Relaxed point defects in Zn2SiO4 (Pbca)

Each is one defect in a periodic cell, named by the atoms that it adds and removes. Nearby atoms may have rearranged, and its site needn't be the most stable one. Unless it was free, the lattice is the bulk crystal's, which may come from another functional.

Cu in place of one Zn atom (CuO64Si16Zn31, charge -1), loosely relaxed in r2SCAN:
112
Lattice="-6.1081 0 -9.6776 -6.1081 0 9.6776 -6.1081 10.9046 0" pbc="T T T"
Si -11.378 9.531 -8.538
Zn -9.5 7.169 -7.89
O -11.192 8.147 -7.643
O -11.637 10.749 -7.51
O -9.754 5.29 -7.434
O -7.213 2.751 -6.797
Zn -8.833 1.721 -6.61
Si -6.96 4.109 -5.947
Zn -11.268 10.312 -5.699
Zn -10.091 4.762 -5.596
O -13.115 9.837 -5.062
O -5.646 4.006 -4.984
O -8.248 4.43 -4.997
O -9.638 9.444 -5.049
O -12.687 6.938 -4.658
O -5.21 1.105 -4.601
O -8.708 1.476 -4.633
O -10.08 6.557 -4.618
Zn -7.048 0.694 -4.062
Zn -8.221 6.204 -4.037
Si -10.008 1.353 -3.661
Si -3.9 1.368 -3.681
Si -11.385 6.828 -3.683
Zn -9.504 9.179 -3.086
Zn -11.868 3.735 -3.033
Zn -5.769 3.719 -3.035
O -10.195 2.718 -2.756
O -11.182 8.181 -2.764
O -4.086 2.714 -2.747
O -9.759 0.135 -2.595
O -3.66 0.142 -2.624
O -11.621 5.618 -2.608
O -5.523 5.606 -2.609
O -6.71 0.141 -2.22
O -8.583 5.602 -2.219
O -7.14 2.712 -2.069
O -8.13 8.155 -2.125
O -14.22 8.144 -2.049
Zn -8.826 3.719 -1.782
Zn -12.551 9.166 -1.788
Zn -6.454 9.17 -1.817
Si -6.945 1.358 -1.15
Si -8.33 6.826 -1.164
Si -14.412 6.775 -1.137
Zn -3.996 0.675 -0.787
Zn -11.283 6.163 -0.76
Zn -5.172 6.164 -0.78
Zn -10.088 0.668 -0.742
O -2.147 1.086 -0.279
O -11.733 1.467 -0.265
O -8.237 1.067 -0.205
O -5.64 1.48 -0.178
O -13.131 6.468 -0.186
O -7.028 6.542 -0.227
O -15.724 6.909 -0.178
O -9.628 6.984 -0.194
O -6.569 9.405 0.144
O -8.661 3.961 0.185
O -2.593 3.96 0.181
O -11.229 4.388 0.166
O -5.184 4.381 0.219
O -12.649 9.412 0.183
O -16.163 9.774 0.204
O -10.043 9.842 0.25
Zn -13.076 4.557 0.803
Zn -7.031 4.766 0.782
Zn -14.321 10.179 0.775
Zn -8.155 10.295 0.806
Si -9.969 4.094 1.163
Si -3.888 4.084 1.163
Si -11.354 9.551 1.169
Cu -12.179 1.933 1.579
Zn -5.775 1.729 1.798
Zn -9.482 7.221 1.778
O -4.093 2.725 2.075
O -10.178 2.812 2.134
O -11.174 8.198 2.095
O -9.737 5.354 2.197
O -11.622 10.757 2.241
O -12.808 5.284 2.615
O -6.69 5.293 2.618
O -8.619 10.74 2.634
O -14.652 10.758 2.598
O -7.134 2.713 2.785
O -14.239 8.182 2.753
O -8.118 8.187 2.776
Zn -8.879 1.731 3.011
Zn -12.556 7.163 3.017
Zn -6.438 7.185 3.047
Si -6.939 4.075 3.686
Si -14.431 9.543 3.669
Si -8.317 9.536 3.7
Zn -10.099 4.712 4.001
Zn -11.264 10.191 4.073
O -8.246 4.365 4.612
O -13.132 9.818 4.613
O -5.639 3.969 4.67
O -9.612 9.401 4.688
O -8.721 1.486 5.002
O -10.075 6.508 5.048
O -12.669 6.953 5.007
O -5.192 1.067 5.067
Zn -7.061 0.71 5.577
Zn -8.231 6.131 5.609
Si -11.371 6.806 5.984
Zn -9.488 9.153 6.665
O -11.176 8.158 6.913
O -6.735 0.133 7.4
O -8.557 5.582 7.447
O -7.144 2.713 7.559
Zn -8.819 3.704 7.896
Si -6.938 1.353 8.475

Cu in place of one Zn atom (CuO64Si16Zn31, charge +1, atomic moments summing to 1.9 μB), relaxed in r2SCAN:
112
Lattice="-6.1081 0 -9.6776 -6.1081 0 9.6776 -6.1081 10.9046 0" pbc="T T T"
Si -11.385 9.538 -8.52
Zn -9.493 7.206 -7.86
O -11.188 8.174 -7.612
O -9.741 5.327 -7.458
O -11.629 10.754 -7.452
O -7.136 2.741 -6.905
Zn -8.829 1.749 -6.639
Si -6.95 4.096 -5.987
Zn -10.109 4.762 -5.628
Zn -11.287 10.221 -5.614
O -8.258 4.384 -5.064
O -5.656 3.997 -4.986
O -9.634 9.426 -5.022
O -13.141 9.825 -5.047
O -8.707 1.485 -4.664
O -12.685 6.937 -4.657
O -5.202 1.093 -4.617
O -10.087 6.544 -4.638
Zn -7.056 0.694 -4.054
Zn -8.244 6.163 -4.09
Si -10.008 1.352 -3.687
Si -3.893 1.365 -3.687
Si -11.381 6.814 -3.685
Zn -11.874 3.71 -3.058
Zn -9.52 9.186 -3.055
Zn -5.782 3.671 -3.043
O -10.203 2.699 -2.757
O -4.085 2.721 -2.763
O -11.183 8.159 -2.75
O -9.771 0.129 -2.619
O -3.649 0.157 -2.611
O -11.617 5.593 -2.619
O -5.537 5.564 -2.559
O -8.579 5.586 -2.257
O -6.699 0.148 -2.218
O -7.155 2.711 -2.075
O -14.243 8.157 -2.064
O -8.129 8.166 -2.116
Zn -8.839 3.704 -1.798
Zn -12.557 9.169 -1.792
Zn -6.474 9.192 -1.774
Si -14.396 6.789 -1.165
Si -8.329 6.811 -1.214
Si -6.953 1.36 -1.149
Zn -10.106 0.687 -0.783
Zn -3.999 0.697 -0.775
Zn -11.243 6.143 -0.792
Cu -5.156 6.244 -0.802
O -6.977 6.504 -0.316
O -8.255 1.075 -0.215
O -2.141 1.081 -0.213
O -11.752 1.48 -0.169
O -5.646 1.525 -0.181
O -13.102 6.528 -0.221
O -15.717 6.874 -0.182
O -9.572 6.927 -0.176
O -8.68 3.974 0.174
O -2.557 3.982 0.168
O -11.275 4.377 0.209
O -5.146 4.487 0.15
O -12.683 9.417 0.179
O -6.59 9.398 0.194
O -16.192 9.802 0.212
O -10.08 9.823 0.216
Zn -13.118 4.754 0.788
Zn -7.034 4.754 0.766
Zn -14.336 10.206 0.779
Zn -8.232 10.22 0.8
Si -3.851 4.131 1.136
Si -9.981 4.095 1.157
Si -11.381 9.54 1.154
Zn -11.867 1.738 1.801
Zn -5.765 1.724 1.8
Zn -9.503 7.196 1.803
O -4.094 2.77 2.027
O -10.187 2.748 2.086
O -11.185 8.186 2.08
O -9.743 5.312 2.226
O -11.625 10.755 2.224
O -12.79 5.31 2.625
O -6.679 5.307 2.586
O -14.672 10.753 2.612
O -8.601 10.757 2.635
O -7.137 2.743 2.738
O -14.23 8.185 2.777
O -8.133 8.19 2.77
Zn -8.812 1.73 3.038
Zn -12.548 7.192 3.061
Zn -6.449 7.194 3.06
Si -6.94 4.091 3.662
Si -14.431 9.547 3.691
Si -8.339 9.538 3.701
Zn -10.098 4.733 4.047
Zn -11.278 10.213 4.057
O -5.645 3.968 4.646
O -8.244 4.377 4.595
O -13.13 9.819 4.633
O -9.643 9.386 4.68
O -5.201 1.079 5.049
O -8.702 1.489 5.011
O -10.084 6.495 5.11
O -12.671 6.951 5.06
Zn -7.052 0.701 5.62
Zn -8.213 6.125 5.616
Si -11.38 6.791 6.031
Zn -9.509 9.153 6.651
O -11.173 8.071 7.064
O -8.561 5.581 7.45
O -6.697 0.148 7.455
O -7.132 2.705 7.592
Zn -8.808 3.696 7.878
Si -6.945 1.362 8.53

Cu in place of one Zn atom (CuO128Si32Zn63, atomic moments summing to 0.9 μB), loosely relaxed in r2SCAN:
224
Lattice="0 10.9046 -9.6776 0 -10.9046 -9.6776 -12.2162 0 -9.6776" pbc="T T T"
O -11.622 -0.165 -26.813
Zn -11.273 -0.687 -24.973
O -9.626 -1.488 -24.377
O -11.758 3.979 -24.336
O -11.308 1.083 -23.979
O -8.705 1.49 -24.008
Zn -7.055 0.694 -23.408
Si -11.377 -4.088 -23.037
Si -10.012 1.373 -23.036
Zn -9.502 -1.73 -22.402
Zn -11.859 3.786 -22.337
O -11.184 -2.734 -22.116
O -10.201 2.722 -22.106
O -11.625 -5.304 -21.968
O -3.647 0.144 -21.968
O -9.76 0.154 -21.97
O -11.623 5.663 -21.897
O -6.7 0.144 -21.577
O -8.134 -2.736 -21.431
O -7.14 2.713 -21.432
Zn -6.448 -1.739 -21.147
Zn -8.825 3.718 -21.141
Si -8.331 -4.089 -20.507
Si -6.947 1.361 -20.509
Zn -11.28 -4.765 -20.133
Zn -10.102 0.695 -20.133
Zn -3.993 0.691 -20.135
Cu -11.345 6.298 -19.989
O -7.029 -4.372 -19.57
O -8.249 1.078 -19.573
O -2.14 1.077 -19.57
O -9.611 6.883 -19.561
O -11.754 -9.426 -19.53
O -9.631 -3.969 -19.53
O -11.751 1.494 -19.53
O -5.644 1.482 -19.533
O -8.708 -6.939 -19.168
O -6.569 -1.489 -19.177
O -8.696 3.964 -19.173
O -11.311 -6.534 -19.124
O -10.075 -1.08 -19.133
O -3.963 -1.084 -19.138
O -11.302 4.4 -19.109
O -5.192 4.37 -19.132
Zn -7.06 -6.146 -18.567
Zn -8.221 -0.695 -18.577
Zn -2.112 -0.698 -18.575
Zn -7.045 4.757 -18.573
Si -10.008 -6.816 -18.189
Si -11.377 -1.364 -18.196
Si -5.266 -1.366 -18.202
Si -9.993 4.097 -18.193
Si -3.889 4.089 -18.195
Si -11.375 9.528 -18.208
Zn -11.88 -9.179 -17.558
Zn -9.503 -3.718 -17.559
Zn -3.389 -3.723 -17.564
Zn -11.873 1.734 -17.558
Zn -5.768 1.734 -17.563
Zn -9.481 7.175 -17.578
O -10.202 -8.172 -17.269
O -11.185 -2.717 -17.271
O -5.071 -2.719 -17.279
O -10.196 2.741 -17.272
O -4.084 2.734 -17.275
O -11.182 8.159 -17.307
O -9.762 -5.6 -17.12
O -3.652 -5.605 -17.134
O -11.623 -0.148 -17.127
O -5.512 -0.149 -17.134
O -9.735 5.306 -17.119
O -3.645 5.305 -17.127
O -6.702 -5.6 -16.739
O -8.565 -0.144 -16.745
O -2.456 -0.148 -16.742
O -6.697 5.305 -16.74
O -7.143 -8.172 -16.594
O -8.126 -2.716 -16.598
O -2.016 -2.717 -16.599
O -7.138 2.736 -16.593
O -1.021 2.731 -16.575
O -8.13 8.19 -16.601
Zn -8.827 -9.169 -16.301
Zn -6.444 -3.718 -16.31
Zn -0.338 -3.73 -16.31
Zn -8.822 1.738 -16.309
Zn -2.711 1.737 -16.305
Zn -6.446 7.187 -16.308
Si -6.949 -6.817 -15.671
Si -8.319 -1.361 -15.677
Si -2.21 -1.364 -15.673
Si -6.944 4.09 -15.671
Si -8.324 9.542 -15.674
Si -0.836 4.086 -15.648
Zn -10.111 -6.141 -15.282
Zn -3.995 -6.147 -15.296
Zn -11.274 -0.692 -15.293
Zn -5.163 -0.696 -15.302
Zn -10.095 4.755 -15.29
Zn -3.994 4.756 -15.295
O -5.647 -6.938 -14.695
O -8.253 -6.532 -14.741
O -2.143 -6.534 -14.734
O -9.619 -1.481 -14.701
O -3.512 -1.488 -14.698
O -7.016 -1.081 -14.74
O -0.908 -1.079 -14.737
O -11.752 3.97 -14.696
O -5.644 3.965 -14.693
O -8.244 4.371 -14.73
O -2.149 4.367 -14.727
O -7.022 9.826 -14.737
O -5.2 -9.825 -14.292
O -10.08 -4.374 -14.271
O -3.962 -4.371 -14.299
O -6.564 -3.965 -14.341
O -0.461 -3.969 -14.339
O -11.305 1.083 -14.294
O -5.198 1.074 -14.299
O -8.699 1.488 -14.338
O -2.594 1.481 -14.335
O -10.074 6.532 -14.295
O -3.974 6.534 -14.301
O -6.575 6.939 -14.338
Zn -8.221 -4.752 -13.753
Zn -2.112 -4.76 -13.734
Zn -7.05 0.689 -13.735
Zn -0.939 0.698 -13.732
Zn -8.223 6.145 -13.731
Zn -2.118 6.146 -13.746
Si -3.895 -9.543 -13.358
Si -5.265 -4.09 -13.362
Si -10 1.367 -13.361
Si -3.897 1.357 -13.362
Si -5.274 6.813 -13.362
Si -11.379 -4.072 -13.331
Zn -5.773 -7.186 -12.723
Zn -9.489 -1.725 -12.732
Zn -3.389 -1.739 -12.726
Zn -11.878 3.719 -12.724
Zn -5.771 3.715 -12.724
Zn -3.393 9.167 -12.727
O -11.187 -2.684 -12.463
O -4.089 -8.189 -12.435
O -5.073 -2.736 -12.439
O -10.195 2.721 -12.437
O -4.093 2.708 -12.437
O -5.075 8.165 -12.438
O -5.503 -5.305 -12.293
O -3.647 0.143 -12.292
O -9.749 0.154 -12.291
O -5.525 5.599 -12.292
O -8.515 -5.326 -11.924
O -2.457 -5.306 -11.9
O -6.703 0.144 -11.901
O -0.591 0.153 -11.899
O -8.574 5.599 -11.898
O -2.502 5.59 -11.921
O -1.033 -8.185 -11.752
O -8.129 -2.743 -11.76
O -2.017 -2.737 -11.754
O -7.143 2.715 -11.754
O -2.025 8.157 -11.754
O -1.023 2.728 -11.746
Zn -2.718 -7.187 -11.464
Zn -6.446 -1.739 -11.469
Zn -0.337 -1.731 -11.467
Zn -8.826 3.717 -11.461
Zn -2.718 3.705 -11.478
Zn -0.344 9.174 -11.478
Si -8.305 -4.112 -10.856
Si -2.247 6.796 -10.853
Si -0.84 -9.538 -10.83
Si -2.213 -4.091 -10.831
Si -6.948 1.361 -10.832
Si -0.836 1.369 -10.83
Zn -5.162 -4.764 -10.459
Zn -10.102 0.69 -10.459
Zn -3.993 0.691 -10.458
Zn -5.184 6.136 -10.457
O -7.013 -4.372 -9.898
O -0.913 -4.374 -9.891
O -3.514 -3.968 -9.854
O -8.251 1.077 -9.896
O -2.14 1.082 -9.897
O -5.646 1.482 -9.856
O -0.955 6.473 -9.91
O -3.531 6.933 -9.859
O -2.587 -6.939 -9.493
O -6.57 -1.487 -9.498
O -0.462 -1.485 -9.496
O -10.073 -1.094 -9.467
O -3.965 -1.081 -9.458
O -2.606 3.952 -9.506
O -5.209 4.367 -9.453
O -0.465 9.397 -9.502
Zn -0.944 -6.141 -8.876
Zn -8.221 -0.695 -8.897
Zn -2.113 -0.692 -8.896
Zn -0.941 4.691 -8.898
Si -5.268 -1.365 -8.523
Si -3.902 4.083 -8.524
Zn -3.39 -3.718 -7.884
Zn -5.774 1.73 -7.885
O -5.074 -2.718 -7.598
O -4.095 2.734 -7.595
O -5.517 -0.151 -7.453
O -8.573 -0.147 -7.065
O -2.463 -0.148 -7.063
O -0.602 5.297 -7.07
O -0.588 -5.603 -7.042
O -2.019 -2.718 -6.913
O -1.036 2.736 -6.918
Zn -0.335 -3.718 -6.611
Zn -2.72 1.734 -6.628
Si -2.215 -1.363 -5.993
Si -0.84 4.089 -5.991
Zn -5.168 -0.691 -5.619
O -0.913 -1.078 -5.057
O -3.518 -1.485 -5.018
O -2.594 1.485 -4.657
O -0.464 -3.969 -4.641
Zn -0.942 0.693 -4.055
O -0.596 0.151 -2.221
